Relaxed structures from a DFT study of a vacancy of Se beside a vacancy of Se across the layer in free-standing monolayer 1T-SnSe2

They can include metastable forms and reference structures, such as a clean host or a free molecule. Learned potentials proposed many of the starting structures, and made any amorphous part.

A slab (Se70Sn36, net moment 2 μB), relaxed in HSE06:
106
Lattice="22.9362 0 0 -11.4681 19.8634 0 0 0 19" pbc="T T F"
Se 18.865 4.559 7.567
Se 21.009 1.13 7.699
Se -0.028 4.416 7.709
Se 17.152 1.11 7.787
Se 15.186 4.437 7.825
Se -1.941 7.763 7.795
Se 17.13 7.802 7.827
Se 13.351 1.101 7.906
Se 1.947 7.681 7.878
Se 13.311 7.762 7.911
Se 0.013 11.034 7.896
Se 3.841 11.009 7.924
Se 7.639 11.035 7.945
Se -3.834 11.058 7.909
Se 1.92 14.338 7.929
Se 5.763 14.337 7.918
Se 3.827 17.644 7.889
Se 7.699 17.643 7.863
Se 9.512 1.081 8.031
Se 3.805 4.283 8.015
Se 7.598 4.35 8.04
Se 11.395 4.412 7.954
Se 5.709 7.671 7.965
Se 9.524 7.711 7.962
Se 11.461 11.065 7.957
Se 15.256 11.095 7.951
Se -1.894 14.35 7.972
Se -5.736 14.391 8.027
Se 9.588 14.388 7.953
Se 13.413 14.413 8.03
Se 0.003 17.638 7.971
Se 11.573 17.729 7.997
Se -3.831 17.661 8.112
Se 5.657 0.995 8.239
Se -7.588 17.773 8.232
Sn 20.763 3.462 8.882
Sn 19.121 0.037 9.327
Sn 17.116 3.33 9.307
Sn -0.031 6.594 9.341
Sn 19.053 6.686 9.313
Sn 15.297 0.002 9.421
Sn 15.243 6.647 9.415
Sn -1.912 9.924 9.427
Sn 0.048 0.079 9.491
Sn 1.862 3.229 9.51
Sn 13.346 3.319 9.467
Sn 3.793 6.572 9.51
Sn 11.438 6.63 9.508
Sn 1.907 9.903 9.463
Sn 5.724 9.915 9.505
Sn 9.542 9.939 9.515
Sn 13.355 9.951 9.505
Sn 17.176 9.954 9.469
Sn -3.798 13.217 9.531
Sn 0.023 13.221 9.496
Sn 3.836 13.233 9.488
Sn 7.654 13.256 9.499
Sn 11.471 13.268 9.54
Sn 1.94 16.542 9.493
Sn 5.756 16.569 9.452
Sn 9.585 16.6 9.493
Sn 0.033 19.852 9.531
Sn 9.549 3.306 9.578
Sn 7.622 6.603 9.55
Sn -7.646 13.248 9.573
Sn -1.864 16.524 9.585
Sn 5.724 3.271 9.675
Sn -5.674 16.486 9.688
Sn -9.527 16.577 9.661
Sn -3.738 19.842 9.693
Sn -7.386 19.71 10.119
Se 19.191 2.315 10.762
Se -1.971 5.396 10.769
Se 17.211 5.51 10.888
Se 15.332 2.228 10.969
Se 1.805 5.441 11.005
Se 13.374 5.531 11.029
Se -3.824 8.782 10.974
Se -0.033 8.761 10.972
Se 15.274 8.824 11.028
Se -1.877 12.076 11.05
Se 1.915 12.105 11.045
Se 3.855 15.463 11.04
Se 7.667 15.502 11.038
Se 1.984 18.759 11.046
Se 5.778 18.82 10.962
Se 9.574 18.888 10.987
Se 11.497 2.21 11.092
Se 5.678 5.526 11.14
Se 9.553 5.526 11.112
Se 3.789 8.785 11.05
Se 7.616 8.836 11.085
Se 11.457 8.834 11.072
Se -5.725 12.111 11.091
Se 5.74 12.136 11.058
Se 13.367 12.137 11.106
Se 9.536 12.161 11.079
Se 0.066 15.411 11.09
Se 11.432 15.493 11.125
Se 7.693 2.199 11.214
Se -7.618 15.41 11.206
Se -3.75 15.372 11.173
Se -1.808 18.733 11.175
Se 3.839 2.18 11.303
Se -9.53 18.754 11.293
Se -5.485 18.612 11.433

A slab (Se70Sn36, charge -1, net moment 1 μB), relaxed in r2SCAN+rVV10:
106
Lattice="22.8928 0 0 -11.4464 19.8258 0 0 0 19" pbc="T T F"
Se -0.129 4.487 7.464
Se 18.81 4.522 7.544
Se 1.964 7.718 7.713
Se -1.972 7.786 7.701
Se 17.126 1.083 7.819
Se 20.976 1.07 7.772
Se 3.973 4.37 7.778
Se 15.161 4.417 7.833
Se 17.091 7.797 7.808
Se 0.004 11.035 7.824
Se 13.332 1.105 7.905
Se 11.403 4.409 7.943
Se 5.748 7.711 7.871
Se 9.538 7.725 7.942
Se 13.292 7.762 7.918
Se 3.847 11.016 7.86
Se -3.855 11.057 7.883
Se 7.656 11.05 7.942
Se 1.909 14.324 7.902
Se 5.765 14.33 7.934
Se 3.827 17.602 7.9
Se 9.499 1.077 8
Se 7.627 4.344 7.979
Se 11.445 11.07 7.998
Se 15.223 11.094 7.975
Se -1.905 14.337 7.953
Se 9.584 14.403 8.049
Se -0.008 17.599 7.954
Se 7.696 17.598 7.953
Se -5.755 14.393 8.053
Se 13.368 14.439 8.135
Se -3.841 17.619 8.109
Se 5.648 0.979 8.199
Se -7.64 17.758 8.322
Se 11.544 17.798 8.268
Sn 20.757 3.427 8.815
Sn 1.91 3.166 9.067
Sn -0.009 6.57 9.158
Sn 17.1 3.31 9.333
Sn 3.8 6.553 9.348
Sn 19.033 6.652 9.268
Sn 15.262 0 9.448
Sn 19.092 0.037 9.416
Sn 15.226 6.631 9.428
Sn -1.907 9.901 9.377
Sn 1.907 9.879 9.369
Sn 13.329 3.313 9.483
Sn 7.615 6.594 9.503
Sn 11.425 6.62 9.517
Sn 5.718 9.899 9.463
Sn 9.529 9.925 9.536
Sn 13.336 9.937 9.544
Sn 17.154 9.931 9.472
Sn -3.798 13.201 9.538
Sn 0.018 13.194 9.468
Sn 3.824 13.207 9.476
Sn 7.636 13.234 9.548
Sn 1.929 16.511 9.494
Sn 5.739 16.538 9.506
Sn 0.024 19.817 9.526
Sn 5.707 3.269 9.585
Sn 9.537 3.305 9.56
Sn -7.631 13.231 9.632
Sn 11.447 13.252 9.642
Sn -1.872 16.5 9.583
Sn -5.678 16.479 9.741
Sn 9.555 16.578 9.661
Sn -3.747 19.821 9.673
Sn -9.531 16.562 9.846
Sn 0.001 0.139 9.928
Sn -7.406 19.704 10.183
Se 1.814 5.327 10.733
Se -1.902 5.358 10.679
Se 19.161 2.333 10.801
Se 17.206 5.506 10.901
Se -0.007 8.702 10.875
Se 15.294 2.233 11.007
Se -3.791 8.74 10.955
Se 3.764 8.73 10.96
Se -1.86 12.034 11.037
Se 1.9 12.048 11.013
Se 5.721 18.776 11.028
Se 11.475 2.214 11.104
Se 5.651 5.522 11.054
Se 9.534 5.524 11.11
Se 13.354 5.517 11.056
Se 7.596 8.812 11.077
Se 11.436 8.811 11.108
Se 15.27 8.807 11.059
Se -5.693 12.061 11.126
Se 5.704 12.08 11.07
Se 0.053 15.374 11.092
Se 3.824 15.42 11.069
Se 7.601 15.425 11.137
Se 1.958 18.718 11.068
Se 3.828 2.241 11.225
Se 7.665 2.228 11.185
Se 9.5 12.105 11.15
Se 13.36 12.094 11.187
Se -3.728 15.349 11.203
Se -1.815 18.701 11.177
Se 9.387 18.764 11.224
Se -7.576 15.349 11.306
Se 11.396 15.425 11.297
Se -9.413 18.638 11.536
Se -5.455 18.609 11.459

A slab (Se70Sn36, charge -1, net moment 1 μB), relaxed in r2SCAN+rVV10:
106
Lattice="22.8928 0 0 -11.4464 19.8258 0 0 0 19" pbc="T T F"
Se 11.43 17.468 7.628
Se -0.037 4.498 7.703
Se 18.899 4.488 7.659
Se 17.129 7.742 7.841
Se -1.926 7.761 7.821
Se 13.363 1.08 7.932
Se 17.238 1.072 7.903
Se 21.125 1.063 7.871
Se 11.404 4.393 7.941
Se 15.223 4.402 7.865
Se 1.946 7.692 7.866
Se 5.701 7.657 7.945
Se 9.514 7.678 7.93
Se 13.323 7.713 7.891
Se -3.823 11.046 7.896
Se -0.002 11.035 7.882
Se 3.83 11.014 7.896
Se 7.616 11.008 7.905
Se 11.445 11.02 7.891
Se 15.244 11.041 7.901
Se -5.72 14.344 7.944
Se -1.908 14.329 7.94
Se 1.907 14.327 7.92
Se 5.72 14.317 7.895
Se 9.539 14.349 7.896
Se 13.387 14.298 7.872
Se 3.813 17.621 7.917
Se 7.628 17.641 7.868
Se 9.501 1.081 7.998
Se 7.584 4.356 8.02
Se 0.003 17.627 7.961
Se -7.564 17.749 8.04
Se -3.839 17.657 8.04
Sn 0.795 0.183 8.11
Se 3.754 4.279 8.069
Se 5.6 1.043 8.171
Sn 20.843 3.443 9
Sn 17.154 3.288 9.401
Sn -0.001 6.598 9.361
Sn 15.246 6.612 9.436
Sn -3.839 6.653 9.364
Sn -1.909 9.917 9.443
Sn 11.444 13.244 9.45
Sn 13.315 16.577 9.357
Sn 13.357 3.301 9.495
Sn 3.784 6.57 9.523
Sn 7.618 6.602 9.539
Sn 11.436 6.61 9.496
Sn 1.906 9.903 9.457
Sn 5.713 9.901 9.486
Sn 9.534 9.92 9.484
Sn 13.342 9.924 9.468
Sn 17.15 9.93 9.469
Sn -3.811 13.21 9.504
Sn 0.012 13.212 9.49
Sn 3.829 13.216 9.481
Sn 7.633 13.229 9.47
Sn 15.24 13.236 9.496
Sn 1.93 16.519 9.513
Sn 5.754 16.529 9.486
Sn 9.549 16.607 9.46
Sn 0.026 19.817 9.539
Sn 3.858 19.816 9.489
Sn 7.75 19.778 9.532
Sn 1.825 3.199 9.644
Sn 9.543 3.302 9.56
Sn -5.717 16.479 9.576
Sn -1.889 16.509 9.563
Sn -3.776 19.821 9.649
Sn 5.704 3.304 9.694
Sn -7.458 19.773 9.991
Se -9.912 19.109 10.649
Se 19.239 2.294 10.88
Se -1.914 5.425 10.857
Se 15.325 2.213 11.048
Se 17.199 5.504 10.957
Se -3.81 8.779 11.013
Se -0.026 8.767 10.996
Se 15.245 8.799 11.036
Se 9.554 12.144 11.047
Se 13.336 12.124 11.049
Se 7.663 15.399 11.033
Se 11.482 15.478 10.993
Se 11.478 2.196 11.108
Se 1.825 5.507 11.061
Se 9.547 5.521 11.111
Se 13.367 5.526 11.054
Se 3.798 8.79 11.058
Se 7.62 8.827 11.077
Se 11.457 8.814 11.058
Se -5.743 12.136 11.071
Se -1.9 12.087 11.056
Se 1.912 12.107 11.053
Se 5.725 12.099 11.052
Se -3.808 15.37 11.129
Se 0.038 15.392 11.1
Se 3.832 15.412 11.069
Se -7.695 15.473 11.066
Se 1.941 18.724 11.089
Se 9.538 18.657 11.057
Se 5.743 18.758 11.063
Se 7.7 2.198 11.196
Se 5.709 5.563 11.161
Se -1.86 18.717 11.165
Se -5.609 18.59 11.337
Se 3.943 2.201 11.372

A slab (Se70Sn36, charge -2), relaxed in r2SCAN+rVV10:
106
Lattice="22.8928 0 0 -11.4464 19.8258 0 0 0 19" pbc="T T F"
Se 20.868 1.172 7.455
Se 18.846 4.575 7.522
Se 17.066 1.12 7.692
Se 0.027 4.417 7.747
Se 7.654 17.56 7.72
Se 15.145 4.417 7.789
Se -1.924 7.768 7.796
Se 17.118 7.803 7.812
Se 11.558 17.513 7.791
Se 3.801 17.607 7.827
Se 13.309 1.12 7.874
Se 1.971 7.672 7.939
Se 13.263 7.75 7.902
Se -3.833 11.026 7.892
Se 0.026 11.019 7.891
Se 3.829 10.964 7.932
Se 7.612 10.98 7.945
Se 11.43 11.003 7.941
Se 15.236 11.058 7.936
Se 1.895 14.323 7.904
Se 5.749 14.298 7.867
Se 9.542 14.309 7.881
Se 11.356 4.398 7.963
Se 5.664 7.636 8.044
Se 9.497 7.695 7.99
Se -5.736 14.378 8.003
Se -1.881 14.35 7.953
Se 13.414 14.368 7.988
Se -0.017 17.596 7.953
Se 9.443 1.096 8.053
Se 7.529 4.322 8.132
Se -3.828 17.649 8.119
Se -7.565 17.744 8.212
Se 5.61 1.047 8.331
Se 3.718 4.233 8.255
Sn 20.768 3.44 8.796
Sn 0.124 0.074 9.081
Sn 19.107 0.029 9.156
Sn 17.109 3.322 9.251
Sn 19.037 6.669 9.31
Sn 15.272 0.006 9.375
Sn -0.025 6.58 9.392
Sn 15.224 6.629 9.408
Sn -1.909 9.916 9.433
Sn 5.751 16.541 9.378
Sn 9.58 16.566 9.362
Sn 13.329 3.31 9.459
Sn 11.417 6.613 9.531
Sn 1.9 9.892 9.498
Sn 5.71 9.901 9.548
Sn 9.524 9.917 9.535
Sn 13.334 9.927 9.509
Sn 17.149 9.933 9.469
Sn -3.796 13.204 9.525
Sn 0.018 13.206 9.493
Sn 3.827 13.217 9.483
Sn 7.64 13.231 9.473
Sn 11.452 13.241 9.512
Sn 1.935 16.519 9.473
Sn 0.023 19.819 9.537
Sn 9.526 3.297 9.626
Sn 7.603 6.591 9.638
Sn -7.632 13.222 9.563
Sn -1.872 16.503 9.59
Sn -9.516 16.559 9.601
Sn 3.774 6.564 9.653
Sn -5.686 16.466 9.685
Sn -3.756 19.81 9.75
Sn 5.691 3.278 9.85
Sn 1.785 3.229 9.898
Sn -7.419 19.701 10.202
Se 19.21 2.287 10.666
Se 9.65 18.899 10.743
Se -1.982 5.365 10.777
Se 15.336 2.224 10.944
Se 17.203 5.471 10.882
Se 5.804 18.784 10.879
Se 13.355 5.496 11.045
Se -3.825 8.767 10.989
Se -0.047 8.795 11.014
Se 15.257 8.816 11.044
Se 3.871 15.475 11.022
Se 7.674 15.507 10.971
Se 2.013 18.721 11.04
Se 11.51 2.221 11.121
Se 3.791 8.831 11.132
Se 11.443 8.819 11.101
Se 7.621 8.86 11.149
Se -5.728 12.075 11.102
Se -1.867 12.066 11.064
Se 1.898 12.097 11.07
Se 5.751 12.141 11.077
Se 9.511 12.138 11.085
Se 13.35 12.103 11.114
Se 0.066 15.397 11.097
Se 11.399 15.489 11.07
Se 9.573 5.507 11.181
Se 1.796 5.604 11.206
Se -7.635 15.378 11.197
Se -3.746 15.365 11.186
Se -9.583 18.697 11.243
Se -1.811 18.677 11.211
Se 7.722 2.197 11.31
Se 5.682 5.546 11.297
Se 3.942 2.161 11.545
Se -5.486 18.551 11.471

A slab (Se70Sn36, charge -2), relaxed in r2SCAN+rVV10:
106
Lattice="22.8928 0 0 -11.4464 19.8258 0 0 0 19" pbc="T T F"
Se 11.42 17.479 7.622
Se -0.022 4.498 7.691
Se 18.898 4.488 7.651
Se 17.126 7.729 7.834
Se -1.924 7.76 7.816
Se 13.359 1.065 7.931
Se 17.237 1.067 7.894
Se 21.13 1.051 7.863
Se 11.389 4.398 7.942
Se 15.231 4.407 7.857
Se 1.949 7.679 7.867
Se 9.511 7.663 7.936
Se 13.32 7.711 7.89
Se -0.011 11.038 7.888
Se 3.84 11.016 7.904
Se 7.605 11.01 7.911
Se 11.453 11.024 7.891
Se 15.233 11.047 7.899
Se -3.81 11.052 7.897
Se -5.719 14.343 7.947
Se -1.909 14.314 7.947
Se 1.907 14.324 7.929
Se 5.719 14.303 7.899
Se 9.538 14.348 7.896
Se 13.386 14.287 7.87
Se 3.802 17.622 7.919
Se 7.636 17.644 7.867
Se 9.499 1.078 8.007
Se 7.594 4.362 8.029
Se 5.701 7.654 7.955
Se 0.013 17.632 7.967
Se -3.852 17.662 8.047
Se -7.552 17.759 8.04
Sn 0.799 0.187 8.109
Se 3.749 4.277 8.073
Se 5.606 1.038 8.177
Sn 20.851 3.438 8.989
Sn 17.153 3.284 9.391
Sn 0 6.593 9.353
Sn 15.246 6.61 9.43
Sn -3.84 6.651 9.356
Sn -1.91 9.913 9.447
Sn 11.442 13.243 9.448
Sn 13.314 16.577 9.352
Sn 13.355 3.3 9.495
Sn 3.783 6.564 9.528
Sn 7.618 6.598 9.55
Sn 11.436 6.607 9.5
Sn 1.905 9.9 9.466
Sn 5.712 9.898 9.497
Sn 9.534 9.917 9.49
Sn 13.343 9.923 9.468
Sn 17.149 9.928 9.469
Sn -3.812 13.207 9.511
Sn 0.01 13.21 9.501
Sn 3.828 13.213 9.49
Sn 7.634 13.228 9.474
Sn 15.24 13.234 9.496
Sn 1.929 16.517 9.521
Sn 5.752 16.527 9.489
Sn 9.551 16.611 9.461
Sn 0.026 19.815 9.546
Sn 3.857 19.815 9.486
Sn 7.748 19.777 9.531
Sn 1.82 3.189 9.643
Sn 9.542 3.3 9.568
Sn -5.717 16.476 9.581
Sn -1.89 16.507 9.573
Sn 5.703 3.298 9.705
Sn -3.777 19.819 9.659
Sn -7.466 19.77 9.988
Se -9.926 19.122 10.646
Se -1.914 5.43 10.848
Se 19.225 2.289 10.873
Se 17.199 5.5 10.948
Se 15.337 2.206 11.045
Se -3.798 8.765 11.013
Se -0.038 8.752 10.998
Se 15.233 8.788 11.036
Se 13.335 12.124 11.049
Se 7.674 15.397 11.035
Se 11.47 15.471 10.993
Se 11.467 2.186 11.116
Se 1.82 5.498 11.06
Se 9.549 5.52 11.12
Se 13.371 5.537 11.055
Se 3.805 8.778 11.068
Se 7.609 8.819 11.09
Se 11.47 8.806 11.063
Se -5.745 12.146 11.076
Se -1.902 12.082 11.064
Se 1.911 12.115 11.064
Se 5.726 12.099 11.061
Se 9.555 12.155 11.051
Se -3.823 15.36 11.14
Se 0.051 15.382 11.112
Se 3.824 15.406 11.077
Se -7.685 15.462 11.069
Se 1.943 18.724 11.093
Se 9.542 18.662 11.056
Se 5.744 18.77 11.063
Se 7.705 2.19 11.209
Se 5.706 5.564 11.17
Se -1.86 18.729 11.177
Se -5.619 18.59 11.343
Se 3.923 2.196 11.378

A slab (Se70Sn36, charge +1, net moment 1 μB), relaxed in HSE06:
106
Lattice="22.9362 0 0 -11.4681 19.8634 0 0 0 19" pbc="T T F"
Se 18.862 4.562 7.571
Se 20.991 1.141 7.714
Se -0.043 4.425 7.724
Se 17.158 1.108 7.793
Se 15.179 4.442 7.829
Se -1.935 7.76 7.801
Se 17.122 7.807 7.83
Se 13.343 1.104 7.911
Se 1.937 7.687 7.882
Se 13.319 7.758 7.907
Se 0.017 11.031 7.9
Se 3.834 11.016 7.927
Se 7.643 11.034 7.942
Se -3.839 11.065 7.912
Se 15.263 11.093 7.947
Se 1.927 14.335 7.933
Se 5.755 14.343 7.921
Se 9.594 14.386 7.95
Se 3.832 17.643 7.893
Se 7.69 17.652 7.869
Se 9.522 1.079 8.026
Se 3.815 4.283 8.011
Se 7.592 4.355 8.036
Se 11.402 4.41 7.951
Se 5.715 7.671 7.961
Se 9.519 7.716 7.957
Se 11.455 11.069 7.952
Se -5.728 14.388 8.022
Se -1.901 14.352 7.975
Se 13.406 14.419 8.024
Se -0.002 17.645 7.974
Se 11.579 17.727 7.997
Se -3.822 17.657 8.108
Se 5.654 1.001 8.232
Se -7.595 17.781 8.227
Sn 20.752 3.469 8.893
Sn 19.118 0.037 9.334
Sn 17.112 3.332 9.314
Sn -0.031 6.601 9.347
Sn 19.049 6.689 9.316
Sn 15.296 0.004 9.426
Sn 15.242 6.649 9.415
Sn -1.912 9.926 9.433
Sn 0.046 0.075 9.494
Sn 1.865 3.236 9.506
Sn 13.346 3.32 9.469
Sn 3.796 6.575 9.508
Sn 7.625 6.606 9.544
Sn 11.438 6.631 9.504
Sn 1.908 9.906 9.466
Sn 5.726 9.917 9.503
Sn 9.542 9.94 9.509
Sn 13.356 9.952 9.5
Sn 17.176 9.956 9.468
Sn -3.797 13.218 9.531
Sn 0.024 13.221 9.5
Sn 3.837 13.234 9.491
Sn 7.654 13.257 9.497
Sn 11.471 13.268 9.533
Sn 1.941 16.543 9.496
Sn 5.754 16.568 9.457
Sn 9.583 16.599 9.492
Sn 0.034 19.853 9.532
Sn 9.552 3.307 9.575
Sn -7.645 13.248 9.567
Sn -1.862 16.524 9.585
Sn 5.73 3.273 9.666
Sn -5.669 16.485 9.683
Sn -9.526 16.573 9.653
Sn -3.733 19.842 9.686
Sn -7.373 19.705 10.107
Se 19.194 2.31 10.768
Se -1.961 5.393 10.773
Se 17.202 5.517 10.892
Se 15.325 2.232 10.974
Se 1.801 5.447 11.003
Se 13.381 5.53 11.026
Se -3.828 8.786 10.977
Se -0.026 8.755 10.975
Se 15.28 8.822 11.024
Se 1.924 12.105 11.048
Se 3.861 15.458 11.043
Se 7.664 15.503 11.039
Se 1.978 18.764 11.049
Se 5.787 18.819 10.965
Se 9.565 18.891 10.989
Se 11.505 2.207 11.09
Se 5.689 5.522 11.132
Se 9.547 5.531 11.107
Se 3.786 8.788 11.05
Se 7.625 8.831 11.079
Se 11.453 8.839 11.067
Se -5.717 12.108 11.087
Se -1.883 12.081 11.053
Se 5.736 12.14 11.058
Se 13.362 12.143 11.1
Se 9.546 12.158 11.073
Se 0.061 15.415 11.093
Se 11.442 15.487 11.118
Se 7.689 2.202 11.207
Se -7.622 15.414 11.198
Se -3.743 15.366 11.17
Se -1.8 18.731 11.171
Se 3.856 2.169 11.286
Se -9.513 18.749 11.276
Se -5.482 18.611 11.429

A slab (Se70Sn36), relaxed in HSE06:
106
Lattice="22.9362 0 0 -11.4681 19.8634 0 0 0 19" pbc="T T F"
Se 20.851 1.178 7.457
Se 18.854 4.603 7.535
Se 17.099 1.122 7.706
Se 7.66 17.608 7.719
Se 0.002 4.439 7.792
Se 15.165 4.452 7.815
Se -1.915 7.772 7.824
Se 17.127 7.809 7.841
Se 11.584 17.531 7.796
Se 3.809 17.642 7.832
Se 13.309 1.112 7.895
Se 13.312 7.749 7.927
Se 0.025 11.035 7.905
Se 3.83 11.001 7.942
Se -3.838 11.065 7.914
Se 1.92 14.335 7.911
Se 5.74 14.315 7.871
Se 9.579 14.317 7.884
Se 11.379 4.408 7.984
Se 1.953 7.676 7.96
Se 9.498 7.695 8.01
Se 7.631 10.997 7.951
Se 11.453 11.041 7.956
Se 15.267 11.074 7.954
Se -5.719 14.382 8.013
Se -1.902 14.36 7.965
Se 13.426 14.379 7.997
Se -0.015 17.655 7.964
Se 9.487 1.086 8.066
Se 5.695 7.642 8.059
Se -3.825 17.678 8.124
Se 7.545 4.343 8.154
Se -7.563 17.784 8.228
Se 3.745 4.252 8.282
Se 5.599 1.027 8.356
Sn 20.773 3.455 8.782
Sn 19.137 0.03 9.142
Sn 0.097 0.063 9.07
Sn 17.133 3.332 9.256
Sn 19.068 6.688 9.324
Sn 9.596 16.591 9.344
Sn 15.3 0.006 9.369
Sn -0.033 6.588 9.41
Sn 15.25 6.645 9.42
Sn -1.912 9.931 9.438
Sn 5.764 16.571 9.36
Sn 13.355 3.318 9.466
Sn 11.437 6.626 9.538
Sn 1.904 9.906 9.495
Sn 5.723 9.92 9.541
Sn 9.542 9.937 9.531
Sn 13.358 9.947 9.513
Sn 17.18 9.952 9.478
Sn -3.801 13.222 9.521
Sn 0.022 13.227 9.486
Sn 3.837 13.237 9.468
Sn 7.656 13.254 9.458
Sn 11.476 13.267 9.504
Sn 1.943 16.547 9.461
Sn 0.025 19.856 9.534
Sn 9.548 3.304 9.631
Sn 7.615 6.603 9.639
Sn -7.645 13.243 9.561
Sn -1.87 16.529 9.579
Sn -9.523 16.586 9.589
Sn 3.784 6.583 9.656
Sn -5.688 16.486 9.675
Sn -3.753 19.841 9.744
Sn 1.815 3.248 9.929
Sn 5.71 3.28 9.858
Sn -7.394 19.719 10.218
Se 19.249 2.283 10.644
Se 9.635 18.922 10.717
Se -1.994 5.39 10.771
Se 5.835 18.83 10.845
Se 15.36 2.225 10.934
Se 17.205 5.496 10.875
Se 7.685 15.532 10.94
Se 13.394 5.519 11.035
Se -3.838 8.792 10.986
Se -0.047 8.795 11.002
Se 15.282 8.814 11.034
Se -1.888 12.1 11.045
Se 1.926 12.133 11.043
Se 5.748 12.177 11.048
Se 3.882 15.478 10.989
Se 11.427 15.498 11.039
Se 2 18.766 11.015
Se 11.539 2.199 11.104
Se 11.46 8.839 11.088
Se 3.8 8.857 11.115
Se 7.64 8.859 11.128
Se -5.719 12.109 11.084
Se 13.354 12.139 11.094
Se 9.55 12.173 11.056
Se 0.068 15.425 11.072
Se 9.571 5.532 11.167
Se 1.795 5.643 11.203
Se -7.642 15.402 11.175
Se -3.747 15.364 11.158
Se -9.559 18.735 11.208
Se -1.785 18.721 11.184
Se 7.749 2.189 11.293
Se 5.719 5.566 11.28
Se 3.997 2.132 11.543
Se -5.475 18.571 11.465

A slab (Se70Sn36, charge +2), relaxed in rev-vdW-DF2:
106
Lattice="23.0873 0 0 -11.5437 19.9942 0 0 0 19" pbc="T T F"
Se 19.018 4.57 7.595
Se 17.319 1.112 7.809
Se 21.204 1.152 7.777
Se -0.02 4.388 7.775
Se 15.292 4.463 7.801
Se -1.927 7.771 7.808
Se 13.413 7.806 7.846
Se 17.248 7.85 7.802
Se 13.456 1.106 7.884
Se 3.774 4.284 7.934
Se 7.646 4.394 7.929
Se 11.485 4.434 7.886
Se 1.927 7.725 7.88
Se 5.733 7.717 7.896
Se 9.583 7.772 7.877
Se -3.852 11.119 7.884
Se 0.019 11.093 7.896
Se 3.847 11.087 7.91
Se 7.683 11.114 7.89
Se 11.527 11.139 7.877
Se 15.369 11.161 7.887
Se -1.906 14.44 7.947
Se 1.943 14.428 7.925
Se 5.788 14.449 7.911
Se 9.648 14.5 7.896
Se 13.485 14.506 7.928
Se 0.009 17.755 7.947
Se 3.87 17.762 7.898
Se 7.738 17.794 7.882
Se 11.644 17.911 7.932
Se 9.597 1.086 7.96
Se -5.763 14.471 7.961
Se -3.838 17.766 8.04
Se 5.7 1.013 8.111
Se -7.648 17.882 8.11
Sn 20.883 3.495 9.018
Sn 19.237 0.025 9.431
Sn 17.216 3.358 9.353
Sn -0.026 6.652 9.427
Sn 15.338 6.694 9.412
Sn 19.165 6.735 9.355
Sn 15.4 0 9.468
Sn 0.047 0.078 9.498
Sn 1.876 3.252 9.501
Sn 9.611 3.331 9.533
Sn 13.428 3.343 9.468
Sn 3.823 6.621 9.501
Sn 7.68 6.655 9.491
Sn 11.514 6.675 9.471
Sn -1.921 9.988 9.467
Sn 1.923 9.977 9.508
Sn 5.763 9.982 9.499
Sn 9.605 10.004 9.477
Sn 13.442 10.016 9.471
Sn 17.285 10.025 9.469
Sn -7.7 13.336 9.533
Sn -3.819 13.3 9.533
Sn 0.024 13.308 9.531
Sn 3.861 13.32 9.523
Sn 7.703 13.342 9.5
Sn 11.543 13.347 9.49
Sn 1.953 16.65 9.531
Sn 5.786 16.669 9.511
Sn 9.644 16.703 9.499
Sn 0.039 19.982 9.532
Sn 5.774 3.305 9.571
Sn -5.699 16.589 9.647
Sn -1.872 16.631 9.589
Sn -9.595 16.672 9.57
Sn -3.749 19.966 9.645
Sn -7.416 19.831 9.982
Se 19.313 2.318 10.889
Se -1.973 5.443 10.889
Se 15.414 2.245 11.04
Se 17.304 5.558 10.96
Se -3.858 8.853 11.04
Se 11.555 2.224 11.117
Se 1.821 5.413 11.067
Se 5.728 5.531 11.12
Se 9.597 5.563 11.104
Se 13.458 5.569 11.054
Se -0.018 8.818 11.07
Se 3.817 8.824 11.103
Se 7.678 8.875 11.089
Se 11.523 8.897 11.076
Se 15.372 8.885 11.054
Se -5.77 12.206 11.117
Se -1.902 12.163 11.115
Se 1.939 12.184 11.123
Se 5.783 12.211 11.109
Se 9.619 12.237 11.09
Se 13.447 12.232 11.103
Se 3.883 15.552 11.124
Se 7.734 15.607 11.104
Se 11.54 15.599 11.119
Se 1.982 18.891 11.115
Se 5.821 18.931 11.072
Se 9.693 19.041 11.067
Se 3.808 2.177 11.223
Se 7.692 2.217 11.191
Se -3.782 15.475 11.2
Se 0.053 15.519 11.155
Se -7.695 15.554 11.191
Se -9.601 18.937 11.224
Se -1.826 18.862 11.199
Se -5.551 18.755 11.405
